Relaxed structures from a DFT study of the reaction AlMe3 → AlMe2* + Me* (dissociative adsorption) on bare monoclinic HfO2(-111)

They can include metastable forms, forms that only their symmetry keeps from distorting, and reference structures, such as a clean host or a free molecule. Many lattices were held, and may come from another functional. Learned potentials proposed many of the starting structures, and made any amorphous part.

A slab (1 Al, 3 C, 9 H, 36 Hf and 72 O atoms), relaxed in r2SCAN+rVV10 with the first 36 atoms held:
121
Lattice="11.8704 0 0 -4.9449 11.0328 0 0 0 25" pbc="T T F"
O 7.925 3.174 6
O 2.319 6.852 6
O -3.286 10.529 6
O 10.59 0.415 6.448
O 4.985 4.093 6.448
O -0.62 7.771 6.448
O 4.385 0.5 6.553
O -1.22 4.177 6.553
O 5.045 7.855 6.553
O 8.164 0.628 6.949
Hf 9.442 2.306 6.904
O 2.559 4.306 6.949
Hf 3.837 5.984 6.904
O -3.046 7.983 6.949
Hf -1.768 9.662 6.904
O 1.771 1.988 7.136
O 8.036 5.665 7.136
O 2.431 9.343 7.136
Hf 3.791 2.556 7.16
Hf -1.815 6.234 7.16
Hf 4.451 9.911 7.16
Hf 6.25 0.095 7.445
Hf 0.579 0.316 7.425
Hf 0.645 3.773 7.445
Hf 6.844 3.994 7.425
Hf 6.91 7.45 7.445
Hf 1.239 7.671 7.425
O 5.826 2.099 7.943
O 0.221 5.776 7.943
O 6.486 9.454 7.943
O -0.571 2.208 8.154
O 5.695 5.886 8.154
O 0.089 9.564 8.154
O 8.513 3.061 8.492
O 2.908 6.738 8.492
O -2.697 10.416 8.492
O 3.731 2.876 9.132
O -1.874 6.558 9.129
O 4.407 10.248 9.126
O 6.625 0.19 9.5
O 1.033 3.86 9.501
O 7.293 7.537 9.5
O 0.231 0.259 9.736
O 6.489 3.938 9.721
O 0.882 7.616 9.732
Hf 5.484 2.025 10.029
Hf -0.121 5.707 10.03
Hf 6.149 9.381 10.034
O 4.217 0.424 10.247
O -1.388 4.105 10.197
O 4.884 7.78 10.203
Hf -0.277 2.243 10.271
Hf 5.98 5.914 10.272
Hf 0.353 9.603 10.3
Hf 8.54 3.536 10.495
Hf 2.94 7.199 10.473
O -1.592 9.021 10.545
Hf -2.673 10.878 10.521
O 9.649 1.676 10.565
O 4.031 5.35 10.558
Hf 8.38 0.097 10.716
Hf 2.765 3.753 10.746
Hf -2.846 7.428 10.74
O 8.015 5.506 11.033
O 2.437 9.196 10.976
O 1.77 1.828 11.05
O 7.222 1.924 11.27
O 1.625 5.614 11.276
O -3.994 9.277 11.295
O 4.526 2.91 11.63
O -1.105 6.562 11.63
O 5.168 10.239 11.638
O -0.253 2.719 12.271
O 5.978 6.336 12.298
O 0.356 9.914 12.328
O 8.812 3.566 12.614
O 3.234 7.304 12.624
O -2.394 10.908 12.689
O 2.419 3.695 12.815
O -3.234 7.325 12.808
O 3.085 11.017 12.786
Hf 2.042 9.081 13.137
Hf 1.404 1.776 13.336
Hf 7.596 1.983 13.324
Hf 7.693 5.426 13.323
Hf 1.995 5.687 13.333
Hf -3.615 9.334 13.348
O 0.194 0.097 13.622
Hf 4.467 3.231 13.6
O 6.491 3.766 13.646
Hf -1.155 6.896 13.603
O 0.875 7.452 13.621
Hf 5.112 10.603 13.608
O 5.69 1.449 13.844
O 0.103 5.134 13.827
O 6.273 8.823 13.828
Hf -1.186 3.471 13.862
Hf 5.098 7.093 13.902
O -1.744 8.842 14.145
Hf -0.592 10.878 14.083
O 9.49 1.589 14.16
O 3.869 5.283 14.209
O 3.261 1.743 14.27
O -2.334 5.342 14.31
O 3.806 9.134 14.497
O 0.316 2.584 14.766
O 6.616 6.255 14.776
O 1.263 9.959 14.783
Al 2.618 9.629 15.934
C -1.129 10.742 16.24
H 2.235 7.079 16.277
H 7.709 1.138 16.412
H -2.205 10.895 16.419
H -0.849 9.784 16.69
C 8.196 0.238 16.813
H 9.275 0.432 16.787
H 4.329 0.509 16.794
C 2.387 7.953 16.93
H 3.245 7.712 17.57
H 1.511 7.986 17.589
H 7.92 0.198 17.875

A slab (1 Al, 3 C, 9 H, 36 Hf and 72 O atoms), relaxed in r2SCAN+rVV10 with the first 36 atoms held:
121
Lattice="11.8704 0 0 -4.9449 11.0328 0 0 0 25" pbc="T T F"
O 7.925 3.174 6
O 2.319 6.852 6
O -3.286 10.529 6
O 10.59 0.415 6.448
O 4.985 4.093 6.448
O -0.62 7.771 6.448
O 4.385 0.5 6.553
O -1.22 4.177 6.553
O 5.045 7.855 6.553
O 8.164 0.628 6.949
Hf 9.442 2.306 6.904
O 2.559 4.306 6.949
Hf 3.837 5.984 6.904
O -3.046 7.983 6.949
Hf -1.768 9.662 6.904
O 1.771 1.988 7.136
O 8.036 5.665 7.136
O 2.431 9.343 7.136
Hf 3.791 2.556 7.16
Hf -1.815 6.234 7.16
Hf 4.451 9.911 7.16
Hf 6.25 0.095 7.445
Hf 0.579 0.316 7.425
Hf 0.645 3.773 7.445
Hf 6.844 3.994 7.425
Hf 6.91 7.45 7.445
Hf 1.239 7.671 7.425
O 5.826 2.099 7.943
O 0.221 5.776 7.943
O 6.486 9.454 7.943
O -0.571 2.208 8.154
O 5.695 5.886 8.154
O 0.089 9.564 8.154
O 8.513 3.061 8.492
O 2.908 6.738 8.492
O -2.697 10.416 8.492
O 3.731 2.876 9.132
O -1.874 6.558 9.129
O 4.407 10.248 9.126
O 6.625 0.189 9.5
O 1.033 3.86 9.501
O 7.294 7.537 9.5
O 0.231 0.259 9.737
O 6.489 3.938 9.721
O 0.882 7.615 9.732
Hf 5.483 2.025 10.029
Hf -0.121 5.707 10.03
Hf 6.149 9.381 10.034
O 4.217 0.424 10.247
O -1.388 4.105 10.198
O 4.883 7.78 10.203
Hf -0.277 2.242 10.271
Hf 5.98 5.914 10.272
Hf 0.353 9.602 10.3
Hf 8.54 3.537 10.495
Hf 2.94 7.199 10.473
O -1.593 9.021 10.545
Hf -2.673 10.878 10.522
O 9.648 1.676 10.565
O 4.031 5.35 10.558
Hf 8.38 0.097 10.716
Hf 2.765 3.753 10.746
Hf -2.846 7.428 10.74
O 8.015 5.506 11.033
O 2.436 9.196 10.976
O 1.769 1.828 11.05
O 7.221 1.924 11.27
O 1.625 5.613 11.276
O -3.994 9.277 11.295
O 4.526 2.909 11.63
O -1.105 6.563 11.63
O 5.168 10.239 11.638
O -0.253 2.718 12.271
O 5.978 6.337 12.297
O 0.356 9.913 12.329
O 8.812 3.566 12.614
O 3.233 7.303 12.623
O -2.394 10.909 12.689
O 2.419 3.694 12.816
O -3.234 7.324 12.808
O 3.085 11.017 12.786
Hf 2.042 9.08 13.136
Hf 1.404 1.776 13.337
Hf 7.596 1.983 13.324
Hf 7.693 5.426 13.323
Hf 1.995 5.686 13.332
Hf -3.615 9.334 13.348
O 0.193 0.097 13.623
Hf 4.467 3.231 13.6
O 6.491 3.766 13.646
Hf -1.156 6.895 13.603
O 0.875 7.451 13.622
Hf 5.112 10.602 13.608
O 5.69 1.448 13.846
O 0.102 5.133 13.824
O 6.274 8.823 13.828
Hf -1.186 3.47 13.862
Hf 5.098 7.093 13.902
O -1.745 8.843 14.145
Hf -0.592 10.878 14.083
O 9.489 1.589 14.16
O 3.87 5.283 14.208
O 3.262 1.742 14.271
O -2.334 5.341 14.31
O 3.807 9.13 14.492
O 0.316 2.584 14.767
O 6.615 6.254 14.776
O 1.266 9.956 14.786
Al 2.623 9.622 15.931
C -1.137 10.739 16.239
H 2.129 7.095 16.274
H 7.733 1.13 16.415
H -2.218 10.887 16.394
H -0.865 9.78 16.691
C 8.213 0.224 16.811
H 9.293 0.411 16.782
H 4.304 0.508 16.806
C 2.411 7.939 16.921
H 3.324 7.635 17.448
H 1.626 8.003 17.684
H 7.942 0.184 17.874

A slab (1 Al, 3 C, 9 H, 36 Hf and 72 O atoms), relaxed in r2SCAN+rVV10 with the first 36 atoms held:
121
Lattice="11.8704 0 0 -4.9449 11.0328 0 0 0 25" pbc="T T F"
O 7.924 3.174 6
O 2.319 6.852 6
O -3.286 10.529 6
O 10.59 0.416 6.448
O 4.985 4.093 6.448
O -0.62 7.771 6.448
O 4.385 0.5 6.553
O -1.22 4.177 6.553
O 5.045 7.855 6.553
O 8.164 0.628 6.949
Hf 9.442 2.306 6.904
O 2.559 4.306 6.949
Hf 3.837 5.984 6.904
O -3.046 7.983 6.949
Hf -1.768 9.662 6.904
O 1.771 1.988 7.136
O 8.036 5.665 7.136
O 2.431 9.343 7.136
Hf 3.79 2.556 7.16
Hf -1.815 6.234 7.16
Hf 4.451 9.911 7.16
Hf 6.25 0.095 7.445
Hf 0.579 0.316 7.425
Hf 0.645 3.773 7.445
Hf 6.844 3.994 7.425
Hf 6.91 7.45 7.445
Hf 1.239 7.671 7.425
O 5.826 2.098 7.943
O 0.221 5.776 7.943
O 6.486 9.454 7.943
O -0.571 2.208 8.154
O 5.695 5.886 8.154
O 0.09 9.564 8.154
O 8.513 3.06 8.492
O 2.908 6.738 8.492
O -2.697 10.416 8.492
O 3.731 2.876 9.132
O -1.874 6.558 9.13
O 4.407 10.248 9.127
O 6.625 0.189 9.5
O 1.032 3.86 9.501
O 7.293 7.537 9.5
O 0.231 0.259 9.737
O 6.489 3.938 9.721
O 0.882 7.616 9.732
Hf 5.484 2.025 10.029
Hf -0.121 5.707 10.031
Hf 6.149 9.381 10.034
O 4.218 0.424 10.25
O -1.388 4.105 10.198
O 4.883 7.78 10.204
Hf -0.277 2.242 10.271
Hf 5.98 5.914 10.272
Hf 0.353 9.602 10.301
Hf 8.54 3.536 10.495
Hf 2.94 7.199 10.474
O -1.593 9.021 10.545
Hf -2.672 10.878 10.522
O 9.649 1.675 10.567
O 4.031 5.35 10.559
Hf 8.38 0.096 10.717
Hf 2.765 3.753 10.746
Hf -2.846 7.428 10.741
O 8.015 5.506 11.033
O 2.436 9.196 10.978
O 1.77 1.828 11.05
O 7.222 1.923 11.271
O 1.625 5.614 11.276
O -3.994 9.276 11.296
O 4.526 2.91 11.63
O -1.104 6.564 11.63
O 5.167 10.237 11.639
O -0.252 2.72 12.271
O 5.978 6.336 12.298
O 0.355 9.91 12.331
O 8.811 3.566 12.614
O 3.233 7.303 12.624
O -2.394 10.908 12.69
O 2.42 3.694 12.816
O -3.234 7.324 12.809
O 3.085 11.016 12.787
Hf 2.042 9.08 13.138
Hf 1.404 1.776 13.336
Hf 7.596 1.983 13.324
Hf 7.692 5.426 13.324
Hf 1.995 5.686 13.332
Hf -3.615 9.333 13.349
O 0.193 0.097 13.621
Hf 4.467 3.231 13.6
O 6.491 3.766 13.648
Hf -1.155 6.895 13.604
O 0.876 7.451 13.63
Hf 5.112 10.602 13.609
O 5.69 1.449 13.842
O 0.102 5.133 13.825
O 6.273 8.823 13.831
Hf -1.186 3.47 13.862
Hf 5.097 7.093 13.903
O -1.745 8.842 14.147
Hf -0.592 10.878 14.082
O 9.493 1.589 14.156
O 3.868 5.284 14.211
O 3.261 1.743 14.27
O -2.334 5.341 14.311
O 3.805 9.13 14.497
O 0.315 2.582 14.767
O 6.614 6.254 14.777
O 1.266 9.961 14.785
Al 2.625 9.643 15.933
C -1.124 10.747 16.241
H 2.178 7.115 16.343
H 7.762 1.169 16.4
H -2.199 10.906 16.424
H -0.845 9.791 16.694
C 8.227 0.254 16.791
H 9.311 0.424 16.761
H 4.338 0.515 16.791
C 2.398 7.993 16.97
H 3.282 7.736 17.567
H 1.563 8.072 17.676
H 7.959 0.214 17.854
